Relaxed crystal structures

Al35NbN36 (P3m1), relaxed in r2SCAN:
{"group": "P3m1", "cell": {"a": 9.371, "c": 9.956}, "sites": [["Nb", "1a", 0, 0, -0.0263], ["Al", "1b", "1/3", "2/3", -0.0008], ["Al", "1c", "2/3", "1/3", -0.0002], ["Al", "6e", 0.3374, -0.0007, 0.002], ["N", "1a", 0, 0, 0.1971], ["N", "1b", "1/3", "2/3", 0.1906], ["N", "1c", "2/3", "1/3", 0.1907], ["N", "6e", 0.3335, -0.0001, 0.1925], ["Al", "3d", 0.1104, 0.8896, 0.251], ["Al", "3d", 0.444, 0.556, 0.2507], ["Al", "3d", 0.7777, 0.2223, 0.2502], ["N", "3d", 0.111, 0.889, 0.4438], ["N", "3d", 0.4441, 0.5559, 0.441], ["N", "3d", 0.7774, 0.2226, 0.4408], ["Al", "1a", 0, 0, 0.5026], ["Al", "1b", "1/3", "2/3", 0.5006], ["Al", "1c", "2/3", "1/3", 0.5006], ["Al", "6e", 0.3344, 0.0006, 0.4991], ["N", "1a", 0, 0, 0.7009], ["N", "1b", "1/3", "2/3", 0.6919], ["N", "1c", "2/3", "1/3", 0.692], ["N", "6e", 0.3356, 0.0012, 0.6892], ["Al", "3d", 0.115, 0.885, 0.7466], ["Al", "3d", 0.4447, 0.5553, 0.7501], ["Al", "3d", 0.7779, 0.2221, 0.7499], ["N", "3d", 0.1241, 0.8759, 0.9356], ["N", "3d", 0.4445, 0.5555, 0.9409], ["N", "3d", 0.7783, 0.2217, 0.9418]]}

ScAl9N10 (P3m1), relaxed in r2SCAN:
{"group": "P3m1", "cell": {"a": 3.117, "c": 25.238}, "sites": [["Sc", "1a", 0, 0, -0.0088], ["N", "1c", "2/3", "1/3", 0.0638], ["Al", "1b", "1/3", "2/3", 0.0903], ["N", "1b", "1/3", "2/3", 0.1649], ["Al", "1c", "2/3", "1/3", 0.1889], ["N", "1c", "2/3", "1/3", 0.2636], ["Al", "1b", "1/3", "2/3", 0.2877], ["N", "1b", "1/3", "2/3", 0.3624], ["Al", "1c", "2/3", "1/3", 0.3866], ["N", "1c", "2/3", "1/3", 0.4613], ["Al", "1b", "1/3", "2/3", 0.4854], ["N", "1b", "1/3", "2/3", 0.5601], ["Al", "1c", "2/3", "1/3", 0.5842], ["N", "1c", "2/3", "1/3", 0.6589], ["Al", "1b", "1/3", "2/3", 0.6831], ["N", "1b", "1/3", "2/3", 0.7578], ["Al", "1c", "2/3", "1/3", 0.7819], ["N", "1c", "2/3", "1/3", 0.8566], ["Al", "1b", "1/3", "2/3", 0.8807], ["N", "1b", "1/3", "2/3", 0.9554]]}

Al39HfN40 (Cm), relaxed in r2SCAN:
{"group": "Cm", "cell": {"a": 11.36, "b": 15.587, "c": 10.81, "beta": 118.4}, "sites": [["Hf", "2a", 0.9928, 0, 1.0088], ["Al", "4b", -0.001, 0.2048, -0.0005], ["Al", "4b", -0.0007, 0.4008, 0.0003], ["Al", "2a", 0.0022, 0.5, 0.7508], ["Al", "4b", 0.0001, 0.1011, 0.7468], ["Al", "4b", -0.002, 0.2992, 0.748], ["Al", "2a", -0.0007, 0, 0.5012], ["Al", "4b", 0.001, 0.1999, 0.4992], ["Al", "4b", 0.0001, 0.3994, 0.5002], ["Al", "2a", -0.0013, 0.5, 0.2498], ["Al", "4b", 0.0036, 0.0963, 0.2517], ["Al", "4b", 0.0009, 0.2992, 0.2504], ["N", "2a", 0.2015, 0, 0.0984], ["N", "4b", 0.1899, 0.2001, 0.0958], ["N", "4b", 0.1884, 0.3999, 0.096], ["N", "2a", 0.1971, 0.5, 0.8493], ["N", "4b", 0.1907, 0.0998, 0.8442], ["N", "4b", 0.1872, 0.298, 0.8431], ["N", "2a", 0.191, 0, 0.5954], ["N", "4b", 0.192, 0.2, 0.596], ["N", "4b", 0.1904, 0.3994, 0.5951], ["N", "2a", 0.189, 0.5, 0.346], ["N", "4b", 0.1952, 0.1009, 0.3493], ["N", "4b", 0.1913, 0.3, 0.3453], ["Al", "2a", 0.2523, 0, 0.9563], ["Al", "4b", 0.2489, 0.1991, 0.9583], ["Al", "4b", 0.2424, 0.3961, 0.957], ["Al", "2a", 0.2485, 0.5, 0.704], ["Al", "4b", 0.2507, 0.0999, 0.7078], ["Al", "4b", 0.249, 0.2998, 0.7085], ["Al", "2a", 0.2521, 0, 0.4596], ["Al", "4b", 0.2512, 0.2008, 0.4593], ["Al", "4b", 0.2498, 0.3999, 0.4578], ["Al", "2a", 0.2482, 0.5, 0.2094], ["Al", "4b", 0.2532, 0.1008, 0.212], ["Al", "4b", 0.2523, 0.3005, 0.2099], ["N", "2a", 0.9387, 0, 0.7915], ["N", "4b", 0.9399, 0.1999, 0.8038], ["N", "4b", 0.9423, 0.4003, 0.8041], ["N", "2a", 0.9434, 0.5, 0.5556], ["N", "4b", 0.9406, 0.101, 0.5524], ["N", "4b", 0.9415, 0.2994, 0.5538], ["N", "2a", 0.9367, 0, 0.3069], ["N", "4b", 0.9427, 0.1992, 0.3045], ["N", "4b", 0.9424, 0.3992, 0.305], ["N", "2a", 0.9415, 0.5, 0.0536], ["N", "4b", 0.9296, 0.1121, 0.0535], ["N", "4b", 0.9391, 0.3026, 0.0536]]}

Al35VN36 (P3m1), relaxed in r2SCAN:
{"group": "P3m1", "cell": {"a": 9.341, "c": 9.962}, "sites": [["V", "1a", 0, 0, -0.0058], ["Al", "1b", "1/3", "2/3", -0.0003], ["Al", "1c", "2/3", "1/3", 0], ["Al", "6e", 0.3351, -0.0001, 0.0006], ["N", "1a", 0, 0, 0.1963], ["N", "1b", "1/3", "2/3", 0.1907], ["N", "1c", "2/3", "1/3", 0.1908], ["N", "6e", 0.3335, 0, 0.1914], ["Al", "3d", 0.1112, 0.8888, 0.2509], ["Al", "3d", 0.4443, 0.5557, 0.2502], ["Al", "3d", 0.7777, 0.2223, 0.2501], ["N", "3d", 0.1113, 0.8887, 0.4422], ["N", "3d", 0.4443, 0.5557, 0.4408], ["N", "3d", 0.7777, 0.2223, 0.4408], ["Al", "1a", 0, 0, 0.5005], ["Al", "1b", "1/3", "2/3", 0.5002], ["Al", "1c", "2/3", "1/3", 0.5002], ["Al", "6e", 0.3339, 0.0002, 0.4998], ["N", "1a", 0, 0, 0.6938], ["N", "1b", "1/3", "2/3", 0.6911], ["N", "1c", "2/3", "1/3", 0.6911], ["N", "6e", 0.3342, 0.0005, 0.6902], ["Al", "3d", 0.1123, 0.8877, 0.7484], ["Al", "3d", 0.4445, 0.5555, 0.75], ["Al", "3d", 0.7778, 0.2222, 0.75], ["N", "3d", 0.1164, 0.8836, 0.9383], ["N", "3d", 0.4444, 0.5556, 0.9408], ["N", "3d", 0.7778, 0.2222, 0.9412]]}

Al38VN39 (P31m), relaxed in r2SCAN:
{"group": "P31m", "cell": {"a": 5.369, "c": 32.721}, "sites": [["V", "1a", 0, 0, -0.0017], ["Al", "2b", "1/3", "2/3", 0.0007], ["N", "1a", 0, 0, 0.0599], ["N", "2b", "1/3", "2/3", 0.0586], ["Al", "3c", 0.3337, 0, 0.0779], ["N", "3c", 0.334, 0, 0.136], ["Al", "3c", 0.667, 0, 0.1549], ["N", "3c", 0.6668, 0, 0.213], ["Al", "1a", 0, 0, 0.2319], ["Al", "2b", "1/3", "2/3", 0.2319], ["N", "1a", 0, 0, 0.29], ["N", "2b", "1/3", "2/3", 0.2899], ["Al", "3c", 0.3334, 0, 0.3089], ["N", "3c", 0.3333, 0, 0.3669], ["Al", "3c", 0.6667, 0, 0.3859], ["N", "3c", 0.6667, 0, 0.4439], ["Al", "1a", 0, 0, 0.4629], ["Al", "2b", "1/3", "2/3", 0.4629], ["N", "1a", 0, 0, 0.5209], ["N", "2b", "1/3", "2/3", 0.5209], ["Al", "3c", 0.3333, 0, 0.5399], ["N", "3c", 0.3333, 0, 0.5979], ["Al", "3c", 0.6666, 0, 0.6169], ["N", "3c", 0.6666, 0, 0.6749], ["Al", "1a", 0, 0, 0.6938], ["Al", "2b", "1/3", "2/3", 0.6939], ["N", "1a", 0, 0, 0.7514], ["N", "2b", "1/3", "2/3", 0.7516], ["Al", "3c", 0.6672, 0, 0.7702], ["N", "3c", 0.6677, 0, 0.8279], ["Al", "1a", 0, 0, 0.8471], ["Al", "2b", "1/3", "2/3", 0.8463], ["N", "1a", 0, 0, 0.9054], ["N", "2b", "1/3", "2/3", 0.9037], ["Al", "3c", 0.6626, 0, 0.9229], ["N", "3c", 0.6507, 0, 0.9804]]}

Al38VN39 (P31m), relaxed in r2SCANh:
{"group": "P31m", "cell": {"a": 5.359, "c": 32.651}, "sites": [["V", "1a", 0, 0, -0.0015], ["Al", "2b", "1/3", "2/3", 0.0006], ["N", "1a", 0, 0, 0.06], ["N", "2b", "1/3", "2/3", 0.0586], ["Al", "3c", 0.3339, 0, 0.078], ["N", "3c", 0.334, 0, 0.1361], ["Al", "3c", 0.667, 0, 0.155], ["N", "3c", 0.6668, 0, 0.213], ["Al", "1a", 0, 0, 0.232], ["Al", "2b", "1/3", "2/3", 0.232], ["N", "1a", 0, 0, 0.29], ["N", "2b", "1/3", "2/3", 0.29], ["Al", "3c", 0.3334, 0, 0.309], ["N", "3c", 0.3333, 0, 0.367], ["Al", "3c", 0.6667, 0, 0.386], ["N", "3c", 0.6667, 0, 0.444], ["Al", "1a", 0, 0, 0.4629], ["Al", "2b", "1/3", "2/3", 0.4629], ["N", "1a", 0, 0, 0.521], ["N", "2b", "1/3", "2/3", 0.521], ["Al", "3c", 0.3333, 0, 0.5399], ["N", "3c", 0.3333, 0, 0.598], ["Al", "3c", 0.6666, 0, 0.6169], ["N", "3c", 0.6666, 0, 0.6749], ["Al", "1a", 0, 0, 0.6938], ["Al", "2b", "1/3", "2/3", 0.6939], ["N", "1a", 0, 0, 0.7514], ["N", "2b", "1/3", "2/3", 0.7516], ["Al", "3c", 0.6672, 0, 0.7702], ["N", "3c", 0.6677, 0, 0.8279], ["Al", "1a", 0, 0, 0.8471], ["Al", "2b", "1/3", "2/3", 0.8463], ["N", "1a", 0, 0, 0.9054], ["N", "2b", "1/3", "2/3", 0.9037], ["Al", "3c", 0.6626, 0, 0.9229], ["N", "3c", 0.6507, 0, 0.9804]]}

Al38VN39 (P31m), relaxed in r2SCAN:
{"group": "P31m", "cell": {"a": 5.367, "c": 32.743}, "sites": [["V", "1a", 0, 0, 0], ["Al", "2b", "1/3", "2/3", 0.0002], ["N", "1a", 0, 0, 0.0608], ["N", "2b", "1/3", "2/3", 0.0584], ["Al", "3c", 0.3349, 0, 0.0781], ["N", "3c", 0.3345, 0, 0.1361], ["Al", "3c", 0.6672, 0, 0.1551], ["N", "3c", 0.6669, 0, 0.213], ["Al", "1a", 0, 0, 0.2321], ["Al", "2b", "1/3", "2/3", 0.232], ["N", "1a", 0, 0, 0.29], ["N", "2b", "1/3", "2/3", 0.29], ["Al", "3c", 0.3334, 0, 0.309], ["N", "3c", 0.3334, 0, 0.3669], ["Al", "3c", 0.6667, 0, 0.3859], ["N", "3c", 0.6667, 0, 0.4439], ["Al", "1a", 0, 0, 0.4629], ["Al", "2b", "1/3", "2/3", 0.4629], ["N", "1a", 0, 0, 0.5208], ["N", "2b", "1/3", "2/3", 0.5208], ["Al", "3c", 0.3333, 0, 0.5398], ["N", "3c", 0.3333, 0, 0.5978], ["Al", "3c", 0.6667, 0, 0.6167], ["N", "3c", 0.6667, 0, 0.6744], ["Al", "3c", 0.3333, 0, 0.693], ["N", "3c", 0.3333, 0, 0.7507], ["Al", "3c", 0.6666, 0, 0.7694], ["N", "3c", 0.6664, 0, 0.827], ["Al", "3c", 0.333, 0, 0.8457], ["N", "3c", 0.332, 0, 0.9034], ["Al", "3c", 0.6648, 0, 0.922], ["N", "3c", 0.6545, 0, 0.98]]}

Al38VN39 (P31m), relaxed in r2SCAN:
{"group": "P31m", "cell": {"a": 5.383, "c": 32.511}, "sites": [["V", "1a", 0, 0, -0.0013], ["Al", "2b", "1/3", "2/3", 0.0009], ["N", "1a", 0, 0, 0.0606], ["N", "2b", "1/3", "2/3", 0.0592], ["Al", "3c", 0.6661, 0, 0.0778], ["N", "3c", 0.6658, 0, 0.1362], ["Al", "1a", 0, 0, 0.1542], ["Al", "2b", "1/3", "2/3", 0.1546], ["N", "1a", 0, 0, 0.2127], ["N", "2b", "1/3", "2/3", 0.2128], ["Al", "3c", 0.6669, 0, 0.2311], ["N", "3c", 0.6668, 0, 0.2894], ["Al", "1a", 0, 0, 0.3077], ["Al", "2b", "1/3", "2/3", 0.3077], ["N", "1a", 0, 0, 0.3661], ["N", "2b", "1/3", "2/3", 0.366], ["Al", "3c", 0.6666, 0, 0.3843], ["N", "3c", 0.6667, 0, 0.4427], ["Al", "1a", 0, 0, 0.461], ["Al", "2b", "1/3", "2/3", 0.461], ["N", "1a", 0, 0, 0.5197], ["N", "2b", "1/3", "2/3", 0.5197], ["Al", "3c", 0.3333, 0, 0.5384], ["N", "3c", 0.3333, 0, 0.5971], ["Al", "3c", 0.6666, 0, 0.6157], ["N", "3c", 0.6666, 0, 0.6744], ["Al", "1a", 0, 0, 0.693], ["Al", "2b", "1/3", "2/3", 0.6931], ["N", "1a", 0, 0, 0.7513], ["N", "2b", "1/3", "2/3", 0.7514], ["Al", "3c", 0.6672, 0, 0.7697], ["N", "3c", 0.6677, 0, 0.828], ["Al", "1a", 0, 0, 0.8468], ["Al", "2b", "1/3", "2/3", 0.846], ["N", "1a", 0, 0, 0.9058], ["N", "2b", "1/3", "2/3", 0.9041], ["Al", "3c", 0.6627, 0, 0.9229], ["N", "3c", 0.6508, 0, 0.981]]}

Al38VN39 (Cm), relaxed in r2SCAN:
{"group": "Cm", "cell": {"a": 5.389, "b": 9.333, "c": 32.473, "beta": 93.17}, "sites": [["V", "2a", -0.0005, 0, -0.0013], ["Al", "4b", 0.0003, 0.3333, 0.0011], ["N", "2a", 0.0202, 0, 0.0609], ["N", "4b", 0.0198, 0.3333, 0.0596], ["Al", "2a", 0.6922, 0, 0.0781], ["Al", "4b", 0.6928, 0.3331, 0.0781], ["N", "2a", 0.7113, 0, 0.1367], ["N", "4b", 0.7126, 0.3329, 0.1367], ["Al", "2a", 0.0515, 0, 0.1546], ["Al", "4b", 0.0516, 0.3333, 0.1549], ["N", "2a", 0.0711, 0, 0.2133], ["N", "4b", 0.0711, 0.3333, 0.2135], ["Al", "2a", 0.744, 0, 0.2316], ["Al", "4b", 0.7437, 0.3334, 0.2316], ["N", "2a", 0.7634, 0, 0.2901], ["N", "4b", 0.7633, 0.3334, 0.2901], ["Al", "2a", 0.1027, 0, 0.3083], ["Al", "4b", 0.1027, 0.3333, 0.3083], ["N", "2a", 0.1223, 0, 0.3669], ["N", "4b", 0.1223, 0.3333, 0.3669], ["Al", "2a", 0.795, 0, 0.385], ["Al", "4b", 0.795, 0.3333, 0.385], ["N", "2a", 0.8145, 0, 0.4436], ["N", "4b", 0.8145, 0.3333, 0.4436], ["Al", "2a", 0.1539, 0, 0.4618], ["Al", "4b", 0.1539, 0.3333, 0.4618], ["N", "2a", 0.1734, 0, 0.5204], ["N", "4b", 0.1734, 0.3333, 0.5204], ["Al", "2a", 0.8462, 0, 0.5385], ["Al", "4b", 0.8461, 0.3333, 0.5385], ["N", "2a", 0.8658, 0, 0.5975], ["N", "4b", 0.8658, 0.3333, 0.5975], ["Al", "2a", 0.5386, 0, 0.6161], ["Al", "4b", 0.5387, 0.3333, 0.6161], ["N", "2a", 0.558, 0, 0.6746], ["N", "4b", 0.5582, 0.3333, 0.6746], ["Al", "2a", 0.8975, 0, 0.6927], ["Al", "4b", 0.8975, 0.3333, 0.6928], ["N", "2a", 0.917, 0, 0.7512], ["N", "4b", 0.9171, 0.3333, 0.7514], ["Al", "2a", 0.5904, 0, 0.7695], ["Al", "4b", 0.5895, 0.3336, 0.7695], ["N", "2a", 0.6103, 0, 0.8281], ["N", "4b", 0.6088, 0.3339, 0.8281], ["Al", "2a", 0.9489, 0, 0.8468], ["Al", "4b", 0.9486, 0.3333, 0.846], ["N", "2a", 0.9686, 0, 0.906], ["N", "4b", 0.968, 0.3333, 0.9042], ["Al", "2a", 0.6368, 0, 0.923], ["Al", "4b", 0.643, 0.3313, 0.923], ["N", "2a", 0.6443, 0, 0.9813], ["N", "4b", 0.6684, 0.3253, 0.9813]]}
